Ca2Ag8ZnHg (P-6m2)

Ca2Ag8ZnHg was built from SrAg4Zn (P-6m2; itself a constructed crystal) by replacing 50% of the Zn by Hg in an ordered pattern, then replacing Sr by Ca.

How was it computed?
We optimised the atoms and lattice with plane-wave PBEsol, keeping the symmetry. For comparison we relaxed it with the hybrid HSE06, the machine-learned potential PET-MAD-S 1.6 and r2SCAN.

Computing times, on virtual CPUs of a shared Intel Xeon server
Method | k-points | One run
PBEsol | 7×7×4 | 76 s on 1 CPU
r2SCAN | 7×7×4 | 2.4 min on 1 CPU
HSE06 | 7×7×4 | 2.5 min on 16 CPUs
PET-MAD-S 1.6 | n/a | under 1 s on 1 CPU
One run is the wall time to compute the 12-atom cell from scratch, at fixed geometry with those k-points, plus any analysis of its bands, orbitals and charges, which differs between methods.

HSE06 tends to make a metal's bands too wide and its moments too large, so a GGA is often nearer to measurement. The density of states is a broadened average over interpolated bands, and can be 20% or more from the value at the Fermi level itself.

What does the calculation predict?
Property | PBEsol | HSE06 | PET-MAD-S 1.6 | r2SCAN
Formation energy (eV/atom) | −0.180 | −0.172 | −0.162 | −0.166
Volume per atom (Å³) | 20.19 | 21.49 | 20.93 | 20.83
Bulk modulus (GPa) | 81 | n/a | 66 | 74
Density of states within 0.4 eV of E_F (states/eV per atom) | 0.38 | 0.33 | n/a | 0.36
Shear modulus (GPa) | 31 | n/a | 26 | 28
Debye temperature from elasticity (K) | 237 | n/a | 217 | 225

It has no band gap in PBEsol. It has none in HSE06 either.

What is known of its stability?
At 0 K, PBEsol finds no imaginary vibration at the zone centre, though PET-MAD-S 1.6 finds it unstable, with imaginary vibration in a supercell of 48 atoms (down to 28i cm⁻¹).

Where are the atoms?
The crystal is hexagonal (P-6m2). Its primitive cell in extended XYZ format, in Å:
12
Lattice="5.5692 0 0 -2.7846 4.8231 0 0 0 9.0193" pbc="T T T"
Hg 2.785 1.608 0
Zn 2.785 1.608 4.51
Ca 0 0 0
Ca 0 0 4.51
Ag 0 3.215 0
Ag 0 3.215 4.51
Ag 1.397 2.409 2.318
Ag 1.397 2.409 6.702
Ag 4.173 2.409 2.318
Ag 4.173 2.409 6.702
Ag 2.785 0.005 2.318
Ag 2.785 0.005 6.702